Relaxed point defects in InTaO3 (C2/m)

Each is one defect in a periodic cell, named by the atoms that it adds and removes. Nearby atoms may have rearranged, and its site needn't be the most stable one. Unless it was free, the lattice is the bulk crystal's, which may come from another functional.

Ta in place of one O atom (In12O35Ta13, charge +2, atomic moments summing to 0.7 μB), loosely relaxed in r2SCAN:
60
Lattice="-9.547 0 0.131 -3.3837 -4.1833 -8.4646 -1.3898 -8.3665 8.5301" pbc="T T T"
In -6.179 -3.696 -6.447
O -9.866 -5.576 -6.196
Ta -11.366 -4.112 -5.582
O -7.631 -6.931 -5.111
O -12.557 -5.49 -5.067
O -2.97 -2.731 -5.118
O -7.691 -4.098 -4.679
Ta -8.96 -2.387 -4.396
Ta -8.823 -5.828 -4.25
Ta -4.269 -6.604 -4.137
O -10.22 -4.218 -3.938
O -5.282 -8.249 -3.688
O -10.113 -7.02 -3.613
O -5.407 -5.355 -3.371
O -5.436 -2.768 -3.418
Ta -6.773 -4.002 -2.655
Ta -11.288 -8.249 -2.571
O -8.15 -2.664 -2.622
O -12.541 -6.658 -2.505
O -8.002 -5.533 -2.534
O -3.086 -1.438 -2.45
O -12.78 -9.445 -2.264
In -11.47 -4.648 -1.777
In -5.423 -9.088 -1.313
O -10.545 -8.047 -0.856
O -6.382 -3.601 -0.825
In -9.487 -10.015 -0.108
In -3.582 -2.05 -0.077
In -13.307 -12.021 0.054
In -9.491 -6.359 0.186
In -5.403 -5.822 0.448
In -10.037 -2.319 0.405
Ta -6.715 -2.168 0.532
O -8.431 -8.161 1.015
O -3.705 -4.338 1.019
In -3.401 -8.968 1.816
In -7.941 -4.288 2.076
O -11.365 -11.109 2.496
O -1.688 -2.786 2.53
O -6.452 -9.632 2.679
O -1.697 -5.63 2.654
Ta -3.039 -4.203 2.728
Ta -7.807 -8.26 2.762
O -6.501 -6.813 2.803
O -9.046 -9.708 3.332
O -9.04 -7.065 3.74
O -4.283 -5.394 3.709
O -4.341 -8.289 3.95
O -9.004 -4.196 3.924
Ta -5.547 -9.933 4.439
Ta -10.238 -5.814 4.418
Ta -5.438 -6.611 4.488
O -11.576 -9.511 4.809
O -6.747 -8.349 4.982
O -1.91 -6.843 5.325
O -6.72 -5.521 5.387
Ta -3.089 -8.34 5.852
O -4.483 -6.989 6.176
In -7.593 -8.508 6.955
O -2.255 -8.611 7.478

Ta in place of one O atom (In12O35Ta13, charge +4, atomic moments summing to 0.7 μB), loosely relaxed in r2SCAN:
60
Lattice="-9.547 0 0.131 -3.3837 -4.1833 -8.4646 -1.3898 -8.3665 8.5301" pbc="T T T"
O -11.895 -4.347 -7.571
In -6.361 -3.823 -6.659
Ta -11.314 -4.188 -5.842
O -9.875 -5.527 -5.684
O -9.881 -2.887 -5.603
O -2.933 -2.76 -5.34
O -7.516 -7.088 -5.062
O -12.431 -5.426 -4.877
O -7.696 -4.223 -4.502
Ta -4.046 -6.816 -4.418
Ta -8.736 -5.968 -4.266
Ta -8.788 -2.44 -4.112
O -5.289 -8.394 -3.847
O -5.356 -5.671 -3.563
O -5.311 -2.801 -3.585
O -9.99 -7.059 -3.377
Ta -6.263 -4.206 -2.817
O -3.135 -1.485 -2.631
Ta -11.273 -8.288 -2.494
O -12.593 -6.772 -2.456
O -7.888 -5.57 -2.281
O -7.904 -2.941 -2.297
O -12.68 -9.64 -2.248
In -11.697 -4.812 -2.059
In -6.752 -8.485 -2.001
Ta -9.07 -4.332 -1.44
O -5.576 -4.245 -1.101
O -10.685 -8.117 -0.743
In -4.802 -10.66 -0.101
In -4.501 -2.424 -0.098
In -4.91 -6.187 0.04
In -9.756 -1.887 0.134
In -9.544 -9.868 0.158
In -10.013 -6.258 0.567
O -3.633 -4.437 0.919
O -8.781 -7.946 1.257
In -2.898 -8.361 2.007
In -7.428 -4.394 2.096
O -1.561 -2.897 2.358
O -6.518 -9.615 2.495
O -11.088 -5.766 2.64
Ta -2.936 -4.339 2.618
O -6.56 -6.703 2.698
Ta -7.8 -8.198 2.831
O -8.961 -9.711 3.61
O -4.182 -5.529 3.556
O -4.217 -8.32 3.833
O -8.984 -7.112 3.954
O -8.962 -4.202 3.963
Ta -5.434 -9.936 4.147
Ta -5.449 -6.639 4.412
Ta -10.251 -5.895 4.57
O -6.637 -8.322 4.724
O -11.392 -9.677 5.291
O -1.944 -7.004 5.264
O -6.666 -5.52 5.332
Ta -3.197 -8.445 5.936
O -4.492 -6.985 6.077
In -7.967 -8.103 6.621
O -2.625 -8.484 7.709

Ta in place of one O atom (In12O35Ta13, charge -2, atomic moments summing to 0.6 μB), loosely relaxed in r2SCAN:
60
Lattice="-9.547 0 0.131 -3.3837 -4.1833 -8.4646 -1.3898 -8.3665 8.5301" pbc="T T T"
In -6.187 -3.678 -6.515
O -9.784 -5.662 -5.951
Ta -11.17 -4.125 -5.591
O -2.93 -2.769 -5.197
O -7.567 -6.986 -4.92
O -12.378 -5.451 -4.788
O -7.647 -4.154 -4.684
Ta -4.043 -6.698 -4.232
Ta -8.822 -5.834 -4.165
Ta -8.856 -2.445 -4.167
O -10.072 -4.158 -3.764
O -5.304 -8.321 -3.73
O -5.309 -5.482 -3.528
O -5.324 -2.761 -3.481
O -10.108 -6.951 -3.345
Ta -6.487 -4.204 -2.693
Ta -11.311 -8.297 -2.472
O -3.143 -6.858 -2.471
O -7.896 -5.542 -2.454
O -7.82 -2.701 -2.518
O -3.061 -1.408 -2.535
O -12.776 -9.596 -2.246
In -11.502 -4.576 -1.721
In -5.301 -8.66 -1.423
O -5.778 -4.077 -1.024
O -10.696 -8.13 -0.75
In -3.73 -2.072 -0.164
In -9.524 -6.491 0.033
In -13.642 -11.397 0.209
In -10.276 -11.335 0.578
In -5.446 -5.709 0.588
In -10.131 -1.835 0.565
Ta -7.195 -1.265 0.664
O -8.456 -8.058 1.048
O -3.688 -4.189 1.062
In -7.999 -4.121 1.126
In -3.84 -8.45 1.455
O -1.592 -2.823 2.498
O -6.436 -9.685 2.561
O -1.669 -5.63 2.587
O -11.239 -11.014 2.671
Ta -7.812 -8.297 2.734
O -6.445 -6.931 2.731
Ta -3.015 -4.191 2.779
O -8.98 -9.717 3.51
O -4.303 -5.464 3.584
O -8.996 -7.076 3.734
O -4.298 -8.304 3.855
O -9.016 -4.17 3.973
Ta -5.43 -9.967 4.291
Ta -10.191 -5.798 4.35
Ta -5.504 -6.62 4.445
O -6.745 -8.38 4.866
O -11.439 -9.614 5.147
O -1.912 -6.899 5.136
O -6.758 -5.489 5.251
Ta -3.109 -8.266 5.826
O -4.531 -6.953 6.077
In -7.925 -9.077 6.518
O -2.483 -8.249 7.542

Ta in place of one In atom (In11O36Ta13, charge +4), loosely relaxed in r2SCAN:
60
Lattice="-9.547 0 0.131 -3.3837 -4.1833 -8.4646 -1.3898 -8.3665 8.5301" pbc="T T T"
O -12.004 -4.457 -7.296
In -6.094 -3.882 -6.548
O -10.007 -5.711 -5.556
Ta -11.279 -4.198 -5.645
O -2.931 -2.766 -5.196
O -7.509 -7.068 -5.02
O -7.692 -4.165 -4.697
Ta -8.572 -5.801 -4.261
Ta -8.837 -2.389 -4.186
Ta -4.239 -6.758 -4.051
O -12.281 -5.308 -4.141
O -5.277 -8.382 -3.645
O -5.351 -2.904 -3.556
O -10.105 -4.117 -3.365
O -5.307 -5.532 -3.182
O -10.056 -6.782 -3.055
O -3.202 -1.41 -2.581
Ta -11.288 -8.597 -2.5
O -7.836 -5.531 -2.453
Ta -11.164 -5.415 -2.519
Ta -6.534 -4.085 -2.485
O -7.858 -2.644 -2.513
O -12.623 -9.897 -2.279
O -12.475 -6.846 -2.141
In -6.818 -8.656 -1.803
O -10.613 -8.528 -0.772
O -5.821 -3.976 -0.804
In -4.51 -2.177 -0.072
In -9.672 -2.057 -0.034
In -4.757 -10.869 0.053
In -4.933 -6.032 0.165
In -9.431 -10.145 0.268
In -10.12 -6.51 0.271
O -3.463 -4.134 0.844
O -8.709 -7.956 1.109
In -2.894 -8.698 2.035
In -7.82 -4.196 2.088
O -6.562 -9.694 2.514
O -6.463 -6.796 2.545
O -10.976 -5.501 2.612
Ta -2.879 -4.199 2.565
O -11.273 -11.292 2.712
Ta -7.798 -8.209 2.727
O -1.547 -2.651 2.667
O -4.114 -5.52 3.313
O -9.089 -9.619 3.456
O -4.286 -8.333 3.782
O -8.941 -6.984 3.751
Ta -5.572 -10.011 4.242
Ta -5.363 -6.652 4.181
O -8.955 -4.065 4.156
Ta -10.262 -5.892 4.449
O -6.69 -8.288 4.682
O -11.553 -9.635 4.998
O -1.96 -7.032 5.012
O -6.552 -5.377 5.063
Ta -3.226 -8.404 5.824
O -4.448 -6.876 5.934
In -8.007 -8.341 6.587
O -2.449 -8.462 7.505

Ta in place of one In atom (In11O36Ta13, charge +3, atomic moments summing to 0.6 μB), loosely relaxed in r2SCAN:
60
Lattice="-9.547 0 0.131 -3.3837 -4.1833 -8.4646 -1.3898 -8.3665 8.5301" pbc="T T T"
O -11.978 -4.471 -7.326
In -6.158 -3.901 -6.517
O -9.839 -2.956 -5.872
O -5.039 -6.788 -5.771
Ta -11.254 -4.211 -5.671
O -10.023 -5.748 -5.521
O -2.87 -2.724 -5.253
O -7.575 -7.141 -4.825
O -7.7 -4.213 -4.645
O -12.408 -5.239 -4.237
Ta -8.845 -2.42 -4.209
Ta -4.264 -6.741 -4.053
Ta -8.641 -5.829 -4.139
O -5.278 -8.365 -3.619
O -5.32 -2.932 -3.606
O -10.132 -4.085 -3.438
O -5.324 -5.555 -3.116
O -10.04 -6.759 -2.925
Ta -11.316 -5.301 -2.571
O -3.162 -1.444 -2.603
Ta -11.243 -8.519 -2.514
Ta -6.527 -4.064 -2.497
O -7.838 -2.598 -2.537
O -7.849 -5.464 -2.361
O -12.583 -9.838 -2.31
O -12.492 -6.819 -2.179
In -6.807 -8.678 -1.806
O -10.602 -8.53 -0.777
O -5.784 -3.886 -0.831
In -4.424 -2.152 -0.119
In -4.776 -10.909 0.04
In -9.668 -2.112 -0.036
In -9.869 -6.492 0.149
In -4.887 -5.932 0.148
In -9.507 -10.198 0.286
O -3.563 -4.078 0.937
O -8.596 -8.11 1.043
In -2.899 -8.695 2.014
In -7.768 -4.167 2.105
O -6.518 -9.71 2.506
O -6.477 -6.825 2.565
Ta -2.935 -4.188 2.646
Ta -7.791 -8.257 2.715
O -11.036 -5.456 2.687
O -4.139 -5.557 3.346
O -9.067 -9.681 3.407
O -8.982 -7.013 3.691
O -4.279 -8.336 3.787
O -8.974 -4.036 4.117
Ta -5.532 -10.029 4.214
Ta -5.393 -6.675 4.198
Ta -10.237 -5.875 4.458
O -6.691 -8.326 4.697
O -11.528 -9.608 4.937
O -6.541 -5.345 5.036
O -1.941 -6.998 5.074
Ta -3.209 -8.408 5.806
O -4.466 -6.912 5.953
In -8.01 -8.407 6.59
O -2.447 -8.518 7.491

In in place of one O atom (In13O35Ta12, charge +3), loosely relaxed in r2SCAN:
60
Lattice="-9.547 0 0.131 -3.3837 -4.1833 -8.4646 -1.3898 -8.3665 8.5301" pbc="T T T"
O -11.827 -4.315 -7.568
In -6.147 -3.913 -6.399
Ta -11.286 -4.196 -5.818
O -9.865 -5.537 -5.64
O -9.865 -2.886 -5.646
O -2.903 -2.817 -5.224
O -7.508 -7.107 -5.117
O -12.41 -5.516 -4.965
O -7.723 -4.188 -4.588
Ta -4.074 -6.729 -4.298
Ta -8.646 -5.988 -4.234
Ta -8.707 -2.377 -4.2
O -5.239 -8.391 -3.812
O -5.299 -5.514 -3.555
O -5.29 -2.862 -3.564
O -9.952 -7.041 -3.347
Ta -6.46 -4.173 -2.647
O -3.083 -1.469 -2.579
Ta -11.254 -8.267 -2.524
O -7.801 -2.752 -2.45
O -12.616 -6.861 -2.434
O -7.814 -5.59 -2.443
O -12.571 -9.727 -2.299
In -6.67 -8.495 -1.99
In -9.837 -4.203 -1.748
In -3.232 -4.557 -1.544
O -5.68 -4.221 -0.974
O -10.596 -8.217 -0.771
In -4.717 -10.682 -0.164
In -9.431 -10.028 0.108
In -9.745 -1.862 0.188
In -9.752 -6.425 0.267
In -4.987 -2.379 0.351
In -5.187 -6.423 0.515
O -3.648 -4.474 0.929
O -8.516 -8.052 1.07
In -2.822 -8.35 2.082
In -7.624 -4.127 2.176
O -1.55 -2.899 2.407
O -6.434 -9.673 2.521
O -6.379 -6.768 2.58
Ta -2.855 -4.348 2.594
Ta -7.689 -8.216 2.75
O -11.078 -5.766 2.672
O -8.934 -9.69 3.403
O -4.132 -5.536 3.544
O -8.918 -7.083 3.778
O -4.18 -8.34 3.867
O -8.923 -4.193 3.957
Ta -5.441 -10.008 4.241
Ta -5.388 -6.638 4.399
Ta -10.178 -5.89 4.506
O -6.628 -8.312 4.693
O -11.374 -9.634 5.148
O -1.87 -6.999 5.209
O -6.632 -5.5 5.217
Ta -3.145 -8.432 5.876
O -4.426 -6.945 6.066
In -7.974 -8.083 6.572
O -2.48 -8.453 7.621

In in place of one Ta atom (In13O36Ta11, charge -2), loosely relaxed in r2SCAN:
60
Lattice="-9.547 0 0.131 -3.3837 -4.1833 -8.4646 -1.3898 -8.3665 8.5301" pbc="T T T"
O -11.889 -4.123 -7.716
In -6.131 -4.285 -6.275
O -9.629 -5.768 -5.881
In -11.083 -4.179 -5.831
O -12.366 -5.697 -5.064
O -2.881 -2.925 -4.919
O -7.57 -7.137 -4.749
O -7.575 -4.187 -4.544
Ta -4.058 -6.668 -4.249
Ta -8.837 -5.874 -4.129
Ta -8.856 -2.492 -4.131
O -5.301 -8.387 -3.751
O -9.98 -4.187 -3.676
O -5.242 -5.42 -3.487
O -10.092 -6.988 -3.27
O -5.332 -2.784 -3.337
Ta -6.538 -4.174 -2.555
Ta -11.34 -8.349 -2.513
O -3.118 -1.406 -2.477
O -12.633 -9.805 -2.368
O -12.661 -6.932 -2.372
O -7.775 -5.653 -2.386
O -7.854 -2.781 -2.352
In -6.731 -8.256 -1.992
In -11.517 -4.022 -2.05
O -10.644 -8.402 -0.79
O -5.791 -4.197 -0.835
In -4.724 -10.69 0.048
In -9.505 -6.58 0.112
In -4.796 -2.308 0.09
In -4.831 -6.016 0.181
In -9.594 -1.747 0.168
In -9.809 -10.323 0.354
O -3.787 -4.145 1.044
O -8.619 -8.492 1.136
In -2.882 -8.336 2.058
In -7.691 -3.718 2.146
O -1.661 -5.61 2.54
O -1.738 -2.749 2.543
O -6.463 -9.836 2.616
O -6.45 -6.977 2.559
O -11.055 -10.931 2.659
Ta -3.009 -4.213 2.743
Ta -7.767 -8.39 2.796
O -4.228 -5.602 3.445
O -9.003 -7.034 3.576
O -8.927 -9.65 3.795
O -4.236 -8.405 3.858
O -9.021 -4.191 3.942
Ta -5.443 -10.079 4.303
Ta -5.517 -6.679 4.311
Ta -10.223 -5.877 4.39
O -6.678 -8.325 4.753
O -1.907 -7.073 5.029
O -6.693 -5.438 5.049
O -11.479 -9.738 5.287
Ta -3.193 -8.351 5.868
O -4.499 -6.907 5.981
In -8.08 -8.661 6.553
O -2.553 -8.298 7.603

In in place of one Ta atom (In13O36Ta11, charge -1, atomic moments summing to 0.7 μB), loosely relaxed in r2SCAN:
60
Lattice="-9.547 0 0.131 -3.3837 -4.1833 -8.4646 -1.3898 -8.3665 8.5301" pbc="T T T"
O -11.923 -4.024 -7.66
In -6.205 -4.255 -6.341
O -9.662 -5.74 -5.859
In -11.086 -4.149 -5.779
O -12.333 -5.842 -5.215
O -7.646 -7.148 -4.807
O -2.903 -3.043 -4.736
O -7.574 -4.184 -4.559
Ta -4.089 -6.681 -4.319
Ta -8.867 -5.896 -4.08
Ta -8.85 -2.49 -4.147
O -5.319 -8.375 -3.769
O -9.971 -4.171 -3.666
O -5.206 -5.327 -3.613
O -10.149 -6.989 -3.239
O -5.324 -2.679 -3.172
Ta -6.527 -4.198 -2.604
Ta -11.408 -8.362 -2.484
O -3.234 -6.973 -2.527
O -12.731 -9.802 -2.359
O -7.772 -5.662 -2.413
O -7.838 -2.801 -2.367
O -3.065 -1.334 -2.43
In -1.957 -3.891 -2.156
In -5.874 -8.321 -1.624
O -5.774 -4.263 -0.876
O -10.746 -8.449 -0.758
In -4.588 -10.677 -0.119
In -9.511 -6.654 0.109
In -4.704 -2.341 0.056
In -9.709 -1.606 0.224
In -9.818 -10.454 0.395
In -5.13 -5.919 0.351
O -8.539 -8.577 1.1
O -3.869 -4.238 1.056
In -3.328 -8.034 1.911
In -7.678 -3.471 2.126
O -6.387 -7.052 2.525
O -1.697 -5.631 2.526
O -1.797 -2.796 2.512
O -11.049 -10.9 2.64
O -6.402 -9.902 2.658
Ta -7.716 -8.449 2.761
Ta -3.082 -4.241 2.773
O -4.278 -5.676 3.381
O -8.939 -7.052 3.515
O -8.879 -9.665 3.829
O -4.206 -8.425 3.869
O -9.04 -4.223 3.932
Ta -10.165 -5.895 4.275
Ta -5.412 -10.088 4.382
Ta -5.562 -6.674 4.38
O -6.657 -8.326 4.762
O -1.872 -7.069 4.953
O -6.757 -5.446 5.071
O -11.441 -9.743 5.33
Ta -3.129 -8.294 5.814
O -4.453 -6.845 5.951
In -8.081 -8.925 6.522
O -2.478 -8.109 7.558
